Relaxed crystal structures

CdGa2Te4 (I-4), relaxed in r2SCAN+rVV10:
{"group": "I-4", "cell": {"a": 6.166, "c": 11.767}, "sites": [["Cd", "2a", 0, 0, 0], ["Ga", "2b", 0, 0, 0.5], ["Ga", "2c", 0, 0.5, 0.25], ["Te", "8g", 0.2238, 0.2481, 0.6386]]}
